Relaxed structures: Al2GeO

In Al2GeO, every Al atom was replaced by Sc, Ga or In. Each began in the structure of Al2GeO, and the atoms and the lattice relaxed within its symmetry.

Al2GeO (I-42d), unstable to distortion according to a learned potential, relaxed in PBEsol (VASP):
{"group": "I-42d", "cell": {"a": 4.895, "c": 10.502}, "sites": [["Al", "8d", 0.1578, 0.75, 0.625], ["Ge", "4a", 0, 0, 0], ["O", "4b", 0, 0, 0.5]]}

Ga2GeO (I-42d), relaxed in r2SCAN (VASP):
{"group": "I-42d", "cell": {"a": 5.067, "c": 10.614}, "sites": [["Ga", "8d", 0.1931, 0.75, 0.625], ["Ge", "4a", 0, 0, 0], ["O", "4b", 0, 0, 0.5]]}

Ga2GeO (I-42d), relaxed in PBEsol (VASP):
{"group": "I-42d", "cell": {"a": 5.073, "c": 10.559}, "sites": [["Ga", "8d", 0.19, 0.75, 0.625], ["Ge", "4a", 0, 0, 0], ["O", "4b", 0, 0, 0.5]]}

In2GeO (I-42d), relaxed in r2SCAN (VASP):
{"group": "I-42d", "cell": {"a": 5.491, "c": 11.56}, "sites": [["Ge", "4a", 0, 0, 0], ["In", "8d", 0.1949, 0.75, 0.625], ["O", "4b", 0, 0, 0.5]]}

In2GeO (I-42d), relaxed in PBEsol (VASP):
{"group": "I-42d", "cell": {"a": 5.491, "c": 11.456}, "sites": [["Ge", "4a", 0, 0, 0], ["In", "8d", 0.1926, 0.75, 0.625], ["O", "4b", 0, 0, 0.5]]}

Ga2GeO (I-42d), held on the lattice of Al2GeO, relaxed in r2SCAN (VASP):
{"group": "I-42d", "cell": {"a": 4.882, "c": 10.524}, "sites": [["Ga", "8d", 0.189, 0.75, 0.625], ["Ge", "4a", 0, 0, 0], ["O", "4b", 0, 0, 0.5]]}

Ga2GeO (I-42d), held on the lattice of Al2GeO, relaxed in PBEsol (VASP):
{"group": "I-42d", "cell": {"a": 4.895, "c": 10.502}, "sites": [["Ga", "8d", 0.1864, 0.75, 0.625], ["Ge", "4a", 0, 0, 0], ["O", "4b", 0, 0, 0.5]]}
